Relaxed structures from a DFT study of interstitial H near the interface of Si3N4 on Si(001)

They can include metastable forms and reference structures, such as a clean host or a free molecule. Learned potentials proposed many of the starting structures, and made any amorphous part.

A periodic cell (H37N144Si326, charge +1), relaxed in HSE06:
507
Lattice="11.5491 11.5491 0 -11.5491 11.5491 0 0.5542 0.4135 28.1478" pbc="T T T"
Si -4.988 8.923 0.04
Si 6.561 8.948 0.026
N 6.864 15.074 0.035
N -0.141 5.005 0.109
N -4.984 10.619 0.131
N 6.543 10.635 0.114
H -3.498 13.28 0.085
N -0.186 16.539 0.096
H 0.099 5.973 0.277
H 0.04 17.512 0.259
N -7.518 15.478 0.467
N 4.04 15.493 0.47
N -7.396 11.761 0.576
N 4.152 11.767 0.573
Si 9.706 11.998 0.802
Si -1.759 11.947 0.88
Si -1.626 4.538 0.979
Si -1.822 8.447 0.967
Si -1.656 16.079 0.994
Si -1.83 20.026 0.958
Si 2.487 15.012 1.146
Si 2.473 3.458 1.15
Si -9.01 11.515 1.24
Si 2.551 11.515 1.241
Si -5.92 15.341 1.199
Si 5.642 15.344 1.215
Si 2.828 7.715 1.346
Si 2.814 19.269 1.346
Si -5.917 11.396 1.42
Si 5.642 11.407 1.409
Si 5.223 7.828 1.548
Si -6.34 7.82 1.559
Si -1.587 2.357 2.222
Si -1.584 13.909 2.25
Si 2.125 17.206 2.348
Si 2.132 5.654 2.35
Si -1.771 6.371 2.377
Si -1.779 17.932 2.372
Si -5.659 5.797 2.515
Si -1.915 10.156 2.51
Si 9.635 10.2 2.488
Si -5.64 17.352 2.5
Si -9.387 9.635 2.585
Si 2.175 9.632 2.584
Si -5.56 13.461 2.571
Si 5.99 13.459 2.577
Si -9.284 13.349 2.708
Si 2.274 13.352 2.705
Si -5.836 9.665 2.937
Si 5.722 9.673 2.93
Si 0.19 6.045 3.705
Si -3.526 13.702 3.74
Si 8.032 13.704 3.728
Si 0.183 17.599 3.7
Si 0.198 2.142 3.792
Si -3.671 6.045 3.776
Si 0.117 9.875 3.781
Si 0.215 13.691 3.802
Si -3.666 17.599 3.779
Si 0.099 21.428 3.774
Si 3.982 5.757 3.878
Si 3.967 17.313 3.888
Si -3.736 9.846 3.969
Si 7.827 9.846 3.957
Si -7.405 13.473 4.058
Si 4.149 13.473 4.061
Si -7.712 9.73 4.228
Si 3.85 9.729 4.226
Si -3.62 4.073 5.121
Si 0.182 4.102 5.115
Si 0.17 7.915 5.148
Si -3.619 15.628 5.124
Si 0.181 15.658 5.116
Si 0.166 19.47 5.144
Si 0.164 0.22 5.2
Si -3.694 7.878 5.248
Si 7.854 7.886 5.248
Si -3.659 11.814 5.24
Si 0.167 11.767 5.205
Si 7.894 11.815 5.231
Si 3.958 7.689 5.312
Si -7.498 15.471 5.303
Si 4.047 15.471 5.305
Si 3.949 19.241 5.319
Si -7.543 11.666 5.498
Si 4.008 11.665 5.499
Si -1.722 4.053 6.521
Si -1.721 15.603 6.523
Si 2.065 4.028 6.565
Si -5.621 7.834 6.602
Si 2.03 7.84 6.611
Si 5.931 7.834 6.602
Si -1.738 7.854 6.559
Si -1.739 11.724 6.609
Si 9.808 11.724 6.605
Si -5.529 15.576 6.566
Si 2.064 15.577 6.566
Si 6.02 15.577 6.563
Si -1.739 19.404 6.558
Si 2.021 19.391 6.614
Si -9.537 11.75 6.691
Si -5.541 11.731 6.695
Si 2.018 11.747 6.695
Si 6.014 11.731 6.69
Si -1.739 2.146 7.921
Si -1.737 5.943 7.941
Si -1.738 13.696 7.923
Si -1.738 17.495 7.941
Si 2.04 2.151 7.989
Si -5.582 5.927 7.962
Si 2.056 5.928 7.962
Si 5.968 5.928 7.963
Si -5.578 9.749 7.979
Si -9.482 9.764 7.976
Si -1.743 9.763 7.957
Si 2.07 9.761 7.976
Si 5.972 9.752 7.978
Si 9.806 9.765 7.956
Si -5.573 13.693 7.987
Si 2.039 13.7 7.99
Si 5.976 13.693 7.984
Si 2.053 17.479 7.962
Si -3.663 5.945 9.315
Si 0.163 5.93 9.338
Si 4.009 5.954 9.288
Si -3.666 9.735 9.344
Si 7.884 9.736 9.343
Si -7.532 9.771 9.308
Si 4.019 9.771 9.308
Si -7.542 13.702 9.299
Si -3.641 13.697 9.321
Si 4.008 13.702 9.298
Si 7.908 13.698 9.319
Si -3.663 17.494 9.316
Si 0.162 17.479 9.34
Si 4.008 17.504 9.287
Si 0.136 2.148 9.35
Si 0.169 9.741 9.353
Si 0.137 13.696 9.352
Si 0.167 21.292 9.354
Si -7.533 11.731 10.597
Si -3.659 11.73 10.605
Si 0.167 11.721 10.627
Si 4.016 11.732 10.597
Si 7.89 11.73 10.604
Si 11.715 11.722 10.627
Si -3.671 4.064 10.718
Si 0.165 4.059 10.743
Si 3.998 4.069 10.684
Si -3.679 7.816 10.743
Si 0.177 7.814 10.749
Si 4.015 7.844 10.702
Si 7.87 7.816 10.743
Si -3.67 15.613 10.719
Si 0.165 15.608 10.744
Si 3.998 15.618 10.683
Si 0.177 19.365 10.749
Si 4.014 19.393 10.701
Si -5.6 11.769 11.923
Si 5.949 11.77 11.923
Si -1.751 11.669 11.967
Si 9.797 11.671 11.966
Si -9.447 11.752 11.957
Si 2.103 11.751 11.958
Si -5.636 15.633 12.046
Si 5.913 15.633 12.045
Si -1.753 4.071 12.091
Si 2.109 4.079 12.097
Si -5.632 7.827 12.102
Si -1.754 7.783 12.109
Si 2.118 7.829 12.122
Si 5.917 7.827 12.102
Si -1.753 15.62 12.092
Si 2.109 15.627 12.097
Si -1.754 19.332 12.109
Si 2.118 19.378 12.122
Si -5.571 9.868 13.278
Si 2.074 9.854 13.331
Si 5.978 9.869 13.278
Si -1.743 13.607 13.266
Si 9.806 13.608 13.266
Si -5.666 13.674 13.313
Si 5.882 13.674 13.313
Si 2.074 21.404 13.33
Si 2.146 2.102 13.352
Si -1.754 9.758 13.356
Si 9.795 9.758 13.355
Si 2.145 13.65 13.352
Si -1.749 5.917 13.594
Si 2.138 5.929 13.602
Si 5.881 5.912 13.563
Si -1.749 17.466 13.594
Si 2.138 17.478 13.601
Si 5.881 17.461 13.562
Si -3.694 13.57 14.528
Si 7.855 13.571 14.527
Si 0.179 2.024 14.591
Si -7.503 10.02 14.57
Si 4.046 10.019 14.57
Si 0.178 13.572 14.591
Si -3.686 9.74 14.68
Si 7.863 9.74 14.679
Si 0.158 9.777 14.714
Si 0.158 21.328 14.712
Si -7.524 13.74 14.789
Si 4.025 13.74 14.789
Si -3.737 5.846 14.922
Si -3.737 17.395 14.923
Si 0.21 5.924 14.986
Si 0.211 17.473 14.985
Si 4.024 5.923 15.112
Si 4.023 17.472 15.112
Si -3.7 11.723 15.924
Si 7.849 11.724 15.923
Si -7.434 8.219 15.971
Si 4.114 8.219 15.972
Si 0.095 11.726 16.017
Si 11.644 11.727 16.016
Si 0.171 3.79 16.096
Si -3.777 7.869 16.149
Si 7.772 7.869 16.148
Si -7.535 11.828 16.124
Si 4.013 11.827 16.124
Si -3.684 15.288 16.079
Si 0.172 15.339 16.096
Si 7.865 15.289 16.078
Si 0.286 7.979 16.247
Si 0.288 19.529 16.244
Si -7.553 15.354 16.569
Si 3.997 15.355 16.569
H -1.933 9.808 17.129
H 9.619 9.81 17.123
Si -1.75 3.152 17.28
Si -1.808 8.318 17.309
Si -1.862 12.23 17.278
Si 9.688 12.232 17.277
Si -1.75 14.7 17.279
Si -1.806 19.868 17.304
Si 2.352 8.681 17.394
Si -5.521 11.703 17.387
Si 6.029 11.705 17.385
Si -9.557 11.79 17.394
Si 1.992 11.788 17.395
Si 2.353 20.232 17.392
Si -5.646 8.531 17.459
Si 5.903 8.532 17.46
Si -5.38 14.764 17.646
Si 6.169 14.765 17.645
Si 1.813 3.311 17.729
Si 1.814 14.859 17.729
N -5.467 10.133 18.169
N 6.083 10.134 18.168
N -9.436 10.25 18.252
N 2.11 10.247 18.253
N 1.631 1.644 18.473
N 2.772 7.436 18.547
N -5.27 13.101 18.459
N 6.279 13.103 18.455
N 1.631 13.191 18.473
N 2.772 18.986 18.544
N -5.899 7.38 18.736
N 5.65 7.381 18.738
H -5.173 6.673 18.802
H 6.38 6.681 18.81
N -1.738 3.994 18.87
N 1.343 4.525 18.939
H 0.039 7.195 18.887
H -4.729 10.094 18.879
H 6.823 10.096 18.877
N -1.738 15.542 18.87
N -4.894 15.881 18.944
N 6.654 15.884 18.942
N 1.343 16.073 18.939
H 0.039 18.747 18.884
N 4.023 5.1 19.435
Si 4.178 6.834 19.407
N -0.408 9.886 19.437
Si -1.607 11.153 19.393
Si 9.944 11.154 19.39
N 4.022 16.65 19.433
Si 4.177 18.384 19.406
N -0.405 21.438 19.433
Si 1.359 7.336 19.535
Si 1.36 18.888 19.533
Si -1.717 8.716 19.619
Si -1.714 20.266 19.612
Si -3.317 4.068 19.666
Si -3.315 15.616 19.666
Si -0.212 4.246 19.754
Si 1.254 10.15 19.785
Si -0.211 15.793 19.753
Si 1.256 21.702 19.784
Si 0.795 1.369 20.039
Si 0.795 12.916 20.038
N -2.781 10.079 20.128
N 8.769 10.078 20.118
N -0.863 12.416 20.215
N 10.687 12.417 20.215
Si -5.126 13.247 20.215
Si 6.42 13.249 20.212
Si -6.172 15.854 20.187
Si 5.376 15.855 20.186
Si 2.476 4.897 20.26
Si 2.476 16.448 20.259
H -1.482 13.199 20.392
H 10.067 13.196 20.406
N 1.639 8.733 20.548
N 1.641 20.284 20.545
N -3.717 14.176 20.614
N 7.829 14.178 20.612
N 0.515 2.926 20.654
N -6.436 14.26 20.705
N 5.11 14.261 20.702
N 0.512 14.472 20.652
N 1.747 6.334 20.815
N -9.94 11.54 20.799
N 1.606 11.537 20.8
N 1.746 17.885 20.812
H -7.539 10.238 20.892
H 4.007 10.24 20.885
N -2.24 7.769 20.997
H 6.147 8.686 21.032
N -2.238 19.315 20.986
N -3.149 5.054 21.081
H -5.408 8.673 21.06
N -3.147 16.601 21.081
N 4.159 7.17 21.184
N 4.157 18.721 21.182
N -0.594 5.065 21.265
N -0.593 16.61 21.265
Si 2.582 7.722 21.526
N -5.542 12.127 21.517
N 6.001 12.125 21.506
Si 2.58 19.271 21.525
H -5.024 5.792 21.6
Si -3.184 9.226 21.602
Si 8.366 9.225 21.593
H -5.023 17.342 21.599
Si -1.947 6.151 21.682
N -4.909 9.239 21.743
N 6.64 9.239 21.728
N -5.76 16.654 21.664
N 5.785 16.656 21.662
Si -1.943 17.703 21.678
N 3.098 4.38 21.811
N 3.095 15.929 21.809
N -7.544 10.411 21.897
N 4.003 10.407 21.89
Si -0.294 3.487 22.037
Si -0.293 15.032 22.035
Si -3.237 15.142 21.987
Si 8.311 15.143 21.987
Si 4.29 5.702 22.207
Si -8.888 11.483 22.225
Si 2.664 11.481 22.221
Si -6.656 13.351 22.157
Si 4.893 13.351 22.155
Si 4.287 17.253 22.206
Si -5.834 10.588 22.294
Si 5.715 10.587 22.288
N -1.757 2.774 22.372
N -8.368 13.131 22.366
N 3.179 13.13 22.361
N -1.758 14.32 22.377
H 0.052 8.738 22.465
H 0.053 20.28 22.459
Si 2.51 3.113 22.83
H -0.528 11.582 22.812
H 11.026 11.581 22.803
Si 2.511 14.661 22.829
N -0.235 19.507 23.046
N -0.234 7.967 23.053
N 2.419 8.08 23.114
N 2.416 19.633 23.111
N 0.829 3.051 23.213
N -2.574 9.548 23.242
N 8.979 9.547 23.225
N 0.827 14.593 23.211
N -2.262 6.423 23.418
N -2.262 17.973 23.413
N -3.541 15.358 23.702
N 8.008 15.36 23.699
Si -1.725 8.084 23.823
N -9.452 10.85 23.799
N 2.099 10.846 23.798
N -0.655 11.537 23.821
N 10.893 11.538 23.811
N -6.104 13.585 23.824
N 5.443 13.584 23.818
Si -1.725 19.641 23.819
N 4.227 5.938 23.919
Si 1.114 7.433 23.934
N -3.315 12.496 23.888
N 8.228 12.5 23.861
Si -2.428 13.967 23.899
Si 9.117 13.965 23.896
N 4.221 17.493 23.915
Si 1.113 18.981 23.933
N -5.482 10.827 24.013
N 6.065 10.827 23.999
N 1.366 5.793 24.103
N 1.372 17.341 24.1
H 4.44 7.936 24.234
Si -2.309 11.081 24.186
Si 9.233 11.087 24.175
Si 2.675 9.257 24.305
H 4.424 19.476 24.252
Si 2.665 20.809 24.305
N 3.083 3.528 24.376
Si -4.957 12.436 24.442
Si 6.593 12.434 24.443
N 3.078 15.072 24.377
Si -3.152 5.323 24.476
H 0.607 5.278 24.537
H 0.608 16.825 24.519
Si -3.153 16.88 24.465
Si 2.831 5.202 24.745
N -7.25 8.833 24.691
N 4.306 8.832 24.69
Si 0.446 2.751 24.835
Si 0.81 11.546 24.769
Si 0.453 14.296 24.834
Si 2.834 16.747 24.75
Si 0.8 23.097 24.769
N -4.505 6.287 24.893
N -4.505 17.838 24.892
Si 5.496 5.635 25.023
Si 5.492 17.185 25.018
N -1.26 2.524 25.063
N -1.259 14.071 25.072
Si -7.09 14.339 25.068
Si 4.465 14.338 25.069
N 1.412 8.445 25.32
Si -5.985 9.765 25.283
Si 5.565 9.778 25.281
N 1.406 19.996 25.317
N 1.299 1.49 25.532
N 1.297 13.035 25.538
N -1.448 19.956 25.544
N -1.444 8.402 25.551
N 8.808 10.843 25.849
N -6.307 15.676 25.804
N 5.226 15.687 25.792
N 0.404 4.088 25.902
N -2.722 10.834 25.884
N 0.41 15.637 25.896
N -2.43 4.887 26.012
N -2.44 16.43 26.008
N 0.342 10.719 26.141
N 0.341 22.273 26.142
Si -1.237 3.726 26.247
Si 0.118 9.041 26.249
N -4.968 12.573 26.204
N 6.578 12.557 26.187
Si -1.226 15.293 26.235
Si 0.114 20.597 26.249
N -4.554 8.83 26.285
N 6.987 8.844 26.275
Si 8.825 9.235 26.345
N -7.622 13.271 26.315
N 3.928 13.273 26.317
Si -4.776 7.06 26.445
Si 6.778 7.081 26.44
Si -2.723 9.205 26.362
N 2.817 5.337 26.489
N -6.772 10.567 26.534
N 4.756 10.575 26.521
N 2.812 16.884 26.496
N 5.206 6.508 26.575
N 5.194 18.064 26.566
Si -9.245 13.262 26.941
Si 2.314 13.264 26.943
H -7.489 10.026 26.994
H 4.045 10.03 26.986
Si -3.584 11.879 27.012
Si 8 11.937 27.03
Si -6.523 12.173 27.007
Si 5.044 12.176 27.001
Si 4.433 5.066 27.077
Si 4.44 16.609 27.073
Si 1.421 4.567 27.162
H -4.654 15.036 27.244
Si 1.418 16.116 27.166
H -1.292 3.243 27.629
H -1.271 14.816 27.622
Si -2.965 5.074 27.68
N -3.76 6.575 27.696
Si -2.996 16.634 27.662
N -3.723 18.165 27.674
Si 0.47 11.058 27.812
Si 0.444 22.626 27.821
N 2.067 3.177 27.937
N -2.496 12.832 27.919
N 9.03 12.868 27.909
N 2.062 14.725 27.943
N 0.056 9.258 28.021
N -9.515 11.883 27.997
N 2.031 11.883 28.003
N -4.23 15.498 28.047
H -3.107 18.894 28.018
N 0.054 20.804 28.017
H -3.163 7.3 28.078
H 2.999 8.314 28.065
N -2.701 8.988 28.069
N 8.847 9.017 28.054
H 7.758 14.521 28.13
H 2.997 19.87 28.062
